Relaxed crystal structures

Hf2Mo3N6 (P63/mcm), relaxed in r2SCAN:
{"group": "P6_3/mcm", "cell": {"a": 5.172, "c": 10.572}, "sites": [["Hf", "4d", "1/3", "2/3", 0], ["Mo", "6g", 0.6805, 0, 0.25], ["N", "12k", 0.3448, 0, 0.1274]]}

CuW2N3 (P63/mmc), relaxed in r2SCAN:
{"group": "P6_3/mmc", "cell": {"a": 2.881, "c": 17.961}, "sites": [["Cu", "2a", 0, 0, 0], ["W", "4f", "1/3", "2/3", 0.1711], ["N", "4e", 0, 0, 0.1036], ["N", "2b", 0, 0, 0.25]]}

CuReN2 (P63/mmc), relaxed in r2SCAN:
{"group": "P6_3/mmc", "cell": {"a": 2.822, "c": 12.394}, "sites": [["Cu", "2a", 0, 0, 0], ["Re", "2c", "1/3", "2/3", 0.25], ["N", "4e", 0, 0, 0.1505]]}

CuW2N3 (P-3m1), relaxed in r2SCAN:
{"group": "P-3m1", "cell": {"a": 2.874, "c": 8.989}, "sites": [["Cu", "1a", 0, 0, 0], ["W", "2d", "1/3", "2/3", 0.3426], ["N", "2c", 0, 0, 0.207], ["N", "1b", 0, 0, 0.5]]}

Cu2Re3N6 (P63/mcm), relaxed in r2SCAN:
{"group": "P6_3/mcm", "cell": {"a": 4.891, "c": 12.202}, "sites": [["Cu", "4d", "1/3", "2/3", 0], ["Re", "6g", 0.3258, 0, 0.25], ["N", "8h", "1/3", "2/3", 0.1506], ["N", "4e", 0, 0, 0.1485]]}

PdReN2 (P63/mmc), relaxed in r2SCAN:
{"group": "P6_3/mmc", "cell": {"a": 2.817, "c": 12.957}, "sites": [["Pd", "2a", 0, 0, 0], ["Re", "2c", "1/3", "2/3", 0.25], ["N", "4e", 0, 0, 0.155]]}

PdAuRe2N4 (Pmma), relaxed in r2SCAN:
{"group": "Pmma", "cell": {"a": 13.08, "b": 2.844, "c": 4.905}, "sites": [["Pd", "2a", 0, 0, 0], ["Au", "2d", 0, 0.5, 0.5], ["Re", "2e", 0.25, 0, 0.3322], ["Re", "2f", 0.25, 0.5, 0.8347], ["N", "4i", 0.1559, 0, 0.0004], ["N", "4j", 0.1569, 0.5, 0.4995]]}

PdAu3Re4N8 (P63/mmc), relaxed in PBEsol:
{"group": "P6_3/mmc", "cell": {"a": 5.674, "c": 13.065}, "sites": [["Pd", "2a", 0, 0, 0], ["Au", "6g", 0.5, 0, 0], ["Re", "6h", 0.1659, 0.3318, 0.25], ["Re", "2d", "1/3", "2/3", 0.75], ["N", "4e", 0, 0, 0.1555], ["N", "12k", 0.5002, 0.0004, 0.1569]]}

PdAu3Re4N8 (P63/mmc), relaxed in r2SCAN:
{"group": "P6_3/mmc", "cell": {"a": 5.703, "c": 13.136}, "sites": [["Pd", "2a", 0, 0, 0], ["Au", "6g", 0.5, 0, 0], ["Re", "6h", 0.1659, 0.3318, 0.25], ["Re", "2d", "1/3", "2/3", 0.75], ["N", "4e", 0, 0, 0.1564], ["N", "12k", 0.5002, 0.0004, 0.1574]]}

PdAuRe2N4 (P-3m1), relaxed in r2SCAN:
{"group": "P-3m1", "cell": {"a": 2.839, "c": 13.09}, "sites": [["Pd", "1a", 0, 0, 0], ["Au", "1b", 0, 0, 0.5], ["Re", "2d", "1/3", "2/3", 0.2472], ["N", "2c", 0, 0, 0.1536], ["N", "2c", 0, 0, 0.3406]]}

PdAuRe2N4 (Pm), relaxed in r2SCAN:
{"group": "Pm", "cell": {"a": 5.008, "b": 2.876, "c": 6.614, "beta": 103.2}, "sites": [["Pd", "1a", 0.508, 0, 0.523], ["Au", "1b", 0.9934, 0.5, 0.483], ["Re", "1a", 0.0361, 0, -0.0051], ["Re", "1b", 0.4673, 0.5, 0.0119], ["N", "1a", 0.409, 0, 0.2137], ["N", "1b", 0.8843, 0.5, 0.1651], ["N", "1b", 0.0923, 0.5, 0.795], ["N", "1a", 0.6175, 0, 0.8407]]}
